Relaxed structures: P4/nmm PrOI(001) on R-3m RbNdS2(10-11)

8 cells of PrOI(001) on 4 of RbNdS2(10-11), with [010] along [01-1-1]; the film is strained by −0.6% and −3.2% in the plane and +4.2% along its normal. The learned potential PET-MAD placed the film on the substrate, for up to three pairs of terminations. DFT then relaxed up to 6 Å on each side of the interface, with the rest of the substrate held and the rest of the film rigid, and the same atoms of each slab alone.

The interface (32 I, 24 Nd, 32 O, 32 Pr, 24 Rb and 48 S atoms), relaxed in r2SCAN+rVV10:
192
Lattice="-2.0979 7.733 0 -14.6853 -7.733 0 0 0 53.76" pbc="T T F"
Rb -12.627 -3.271 6.583
Rb -6.333 4.462 6.583
S -14.638 -0.966 7.475
S -10.541 -1.04 7.524
S -6.247 -0.965 7.475
S -2.149 -1.04 7.524
Nd -14.701 -7.323 8.519
Nd -8.407 0.41 8.519
Nd -12.575 0.509 8.575
Nd -4.183 0.509 8.575
S -12.615 -5.38 9.34
S -6.321 2.353 9.34
S -10.461 2.29 9.402
S -2.069 2.29 9.402
Rb -14.724 -2.963 10.178
Rb -10.448 -2.976 10.198
Rb -6.333 -2.963 10.178
Rb -4.155 4.757 10.198
S -12.599 -0.503 11.18
S -8.379 -0.503 11.17
S -4.207 -0.503 11.18
S -2.085 7.23 11.17
Nd -12.59 -6.421 12.086
Nd -10.484 1.291 12.097
Nd -6.296 1.312 12.086
Nd -2.093 1.291 12.097
S -14.685 -4.731 13.105
S -10.489 -4.731 13.105
S -8.392 3.002 13.105
S -4.196 3.002 13.105
Rb -12.587 -2.277 13.942
Rb -8.392 -2.277 13.942
Rb -6.294 5.457 13.942
Rb -2.098 5.457 13.942
S -14.685 0.178 14.779
S -10.489 0.178 14.779
S -6.294 0.178 14.779
S -2.098 0.178 14.779
Nd -14.685 -5.859 15.736
Nd -12.587 1.874 15.736
Nd -8.392 1.875 15.736
Nd -4.196 1.875 15.736
S -12.587 -4.162 16.694
S -8.392 -4.162 16.694
S -6.294 3.571 16.694
S -2.098 3.571 16.694
Rb -14.685 -1.707 17.531
Rb -10.489 -1.707 17.531
Rb -6.294 -1.707 17.531
Rb -4.196 6.026 17.531
S -14.685 -6.986 18.368
S -12.587 0.747 18.368
S -8.392 0.747 18.368
S -4.196 0.747 18.368
Nd -12.587 -5.289 19.325
Nd -10.489 2.444 19.325
Nd -6.294 2.444 19.325
Nd -2.098 2.444 19.325
S -14.685 -3.593 20.282
S -10.489 -3.593 20.282
S -8.392 4.14 20.282
S -4.196 4.14 20.282
Rb -12.587 -1.138 21.119
Rb -8.392 -1.138 21.119
Rb -4.196 -1.138 21.119
Rb -2.098 6.595 21.119
S -12.587 -6.417 21.957
S -10.489 1.316 21.957
S -6.294 1.316 21.957
S -2.098 1.316 21.957
Nd -14.683 -4.732 22.907
Nd -10.484 -4.747 22.917
Nd -8.396 3.002 22.913
Nd -4.194 2.988 22.905
S -12.574 -2.973 23.811
S -8.4 -2.969 23.823
S -6.286 4.764 23.811
S -2.101 4.769 23.794
Rb -14.728 -0.471 24.817
Rb -10.437 -0.496 24.84
Rb -6.354 -0.476 24.82
Rb -2.031 -0.497 24.803
S -14.71 -5.753 25.556
S -12.557 1.927 25.61
S -4.168 1.93 25.578
S -8.422 1.984 25.563
Nd -6.311 3.751 26.349
Nd -12.602 -3.976 26.354
Nd -8.37 -3.89 26.404
Nd -2.067 3.844 26.359
S -14.644 -2.481 27.425
S -10.532 -2.571 27.503
S -6.243 -2.491 27.461
S -4.22 5.154 27.464
Rb -4.028 -0.167 28.123
Rb -12.488 -0.136 28.291
I -12.562 -5.962 31.046
I -10.736 2.745 31.048
I -13.601 -2.103 31.139
I -9.679 -1.103 31.089
I -5.785 -0.141 31.145
I -1.818 0.8 31.083
I -6.781 3.721 31.078
I -2.837 4.676 31.104
Pr -15.061 -4.497 33.012
Pr -11.118 -3.529 33.003
Pr -7.19 -2.571 33.005
Pr -3.248 -1.61 33.013
Pr -16.099 -0.646 33.009
Pr -12.162 0.328 33.021
Pr -8.241 1.303 33.011
Pr -4.303 2.276 33.015
O -14.528 -6.436 34.223
O -10.596 -5.466 34.229
O -13.085 -4.021 34.215
O -9.153 -3.053 34.213
O -15.575 -2.569 34.245
O -5.221 -2.086 34.215
O -11.64 -1.603 34.245
O -7.71 -0.635 34.234
O -14.136 -0.149 34.222
O -3.775 0.332 34.232
O -10.202 0.819 34.228
O -6.27 1.784 34.225
O -2.333 2.747 34.226
O -8.764 3.235 34.233
O -4.826 4.2 34.246
O -3.382 6.616 34.22
Pr -12.561 -5.951 35.441
Pr -13.61 -2.084 35.441
Pr -9.677 -1.118 35.441
Pr -5.743 -0.151 35.441
Pr -1.81 0.816 35.441
Pr -10.726 2.749 35.441
Pr -6.792 3.715 35.441
Pr -2.859 4.682 35.441
I -15.053 -4.502 37.359
I -11.119 -3.535 37.359
I -7.186 -2.569 37.359
I -3.252 -1.602 37.359
I -16.102 -0.635 37.359
I -12.168 0.331 37.359
I -8.235 1.298 37.359
I -4.301 2.264 37.359
I -12.562 -5.951 40.722
I -13.611 -2.085 40.722
I -9.678 -1.118 40.722
I -5.744 -0.152 40.722
I -1.811 0.815 40.722
I -10.727 2.748 40.722
I -6.793 3.715 40.722
I -2.86 4.681 40.722
Pr -15.054 -4.501 42.642
Pr -11.12 -3.534 42.642
Pr -7.187 -2.568 42.642
Pr -3.253 -1.601 42.642
Pr -16.103 -0.635 42.642
Pr -12.169 0.332 42.642
Pr -8.236 1.299 42.642
Pr -4.302 2.265 42.642
O -14.525 -6.436 43.897
O -10.591 -5.47 43.897
O -13.083 -4.02 43.885
O -9.149 -3.053 43.885
O -15.574 -2.57 43.897
O -5.216 -2.087 43.885
O -11.64 -1.603 43.897
O -7.707 -0.637 43.897
O -14.132 -0.153 43.885
O -3.773 0.33 43.897
O -10.198 0.813 43.885
O -6.264 1.78 43.885
O -2.331 2.747 43.885
O -8.756 3.23 43.897
O -4.822 4.197 43.897
O -3.38 6.613 43.885
Pr -12.557 -5.955 45.133
Pr -13.606 -2.088 45.133
Pr -9.672 -1.121 45.133
Pr -5.739 -0.155 45.133
Pr -1.805 0.812 45.133
Pr -10.721 2.745 45.133
Pr -6.788 3.712 45.133
Pr -2.854 4.678 45.133
I -15.049 -4.503 47.094
I -11.116 -3.537 47.094
I -7.182 -2.57 47.094
I -3.249 -1.603 47.094
I -16.098 -0.637 47.094
I -12.165 0.33 47.094
I -8.231 1.296 47.094
I -4.298 2.263 47.094

The strained slab of P4/nmm PrOI(001) alone (32 I, 32 O and 32 Pr atoms), relaxed in r2SCAN+rVV10:
96
Lattice="-2.0979 7.733 0 -14.6853 -7.733 0 0 0 30.24" pbc="T T F"
I -12.558 -5.939 7.169
I -13.607 -2.073 7.169
I -9.673 -1.106 7.169
I -5.74 -0.139 7.169
I -1.806 0.827 7.169
I -10.722 2.76 7.169
I -6.789 3.727 7.169
I -2.855 4.694 7.169
Pr -15.049 -4.489 9.09
Pr -11.116 -3.522 9.09
Pr -7.182 -2.556 9.09
Pr -3.249 -1.589 9.09
Pr -16.098 -0.623 9.09
Pr -12.165 0.344 9.09
Pr -8.231 1.311 9.09
Pr -4.298 2.277 9.09
O -14.525 -6.422 10.313
O -10.591 -5.456 10.313
O -13.082 -4.006 10.297
O -9.149 -3.039 10.297
O -15.574 -2.556 10.313
O -5.215 -2.073 10.297
O -11.64 -1.589 10.313
O -7.707 -0.623 10.313
O -14.131 -0.139 10.297
O -3.773 0.344 10.313
O -10.198 0.827 10.297
O -6.264 1.794 10.297
O -2.331 2.76 10.297
O -8.756 3.244 10.313
O -4.822 4.211 10.313
O -3.38 6.627 10.297
Pr -12.558 -5.939 11.52
Pr -13.607 -2.072 11.52
Pr -9.674 -1.106 11.52
Pr -5.74 -0.139 11.52
Pr -1.806 0.827 11.52
Pr -10.723 2.761 11.52
Pr -6.789 3.727 11.52
Pr -2.855 4.694 11.52
I -15.049 -4.49 13.438
I -11.116 -3.523 13.438
I -7.182 -2.557 13.438
I -3.249 -1.59 13.438
I -16.098 -0.624 13.438
I -12.165 0.343 13.438
I -8.231 1.31 13.438
I -4.298 2.276 13.438
I -12.559 -5.939 16.802
I -13.608 -2.073 16.802
I -9.674 -1.106 16.802
I -5.741 -0.14 16.802
I -1.807 0.827 16.802
I -10.723 2.76 16.802
I -6.79 3.727 16.802
I -2.856 4.693 16.802
Pr -15.05 -4.489 18.721
Pr -11.117 -3.523 18.721
Pr -7.183 -2.556 18.721
Pr -3.25 -1.589 18.721
Pr -16.099 -0.623 18.721
Pr -12.166 0.344 18.721
Pr -8.232 1.31 18.721
Pr -4.299 2.277 18.721
O -14.522 -6.425 19.976
O -10.588 -5.458 19.976
O -13.079 -4.008 19.964
O -9.146 -3.041 19.964
O -15.571 -2.558 19.976
O -5.212 -2.075 19.964
O -11.637 -1.591 19.976
O -7.704 -0.625 19.976
O -14.128 -0.141 19.964
O -3.77 0.342 19.976
O -10.195 0.825 19.964
O -6.261 1.792 19.964
O -2.328 2.759 19.964
O -8.752 3.242 19.976
O -4.819 4.208 19.976
O -3.377 6.625 19.964
Pr -12.554 -5.943 21.212
Pr -13.603 -2.076 21.212
Pr -9.669 -1.109 21.212
Pr -5.736 -0.143 21.212
Pr -1.802 0.824 21.212
Pr -10.718 2.757 21.212
Pr -6.784 3.724 21.212
Pr -2.851 4.69 21.212
I -15.046 -4.492 23.173
I -11.113 -3.525 23.173
I -7.179 -2.558 23.173
I -3.245 -1.592 23.173
I -16.095 -0.625 23.173
I -12.162 0.342 23.173
I -8.228 1.308 23.173
I -4.294 2.275 23.173
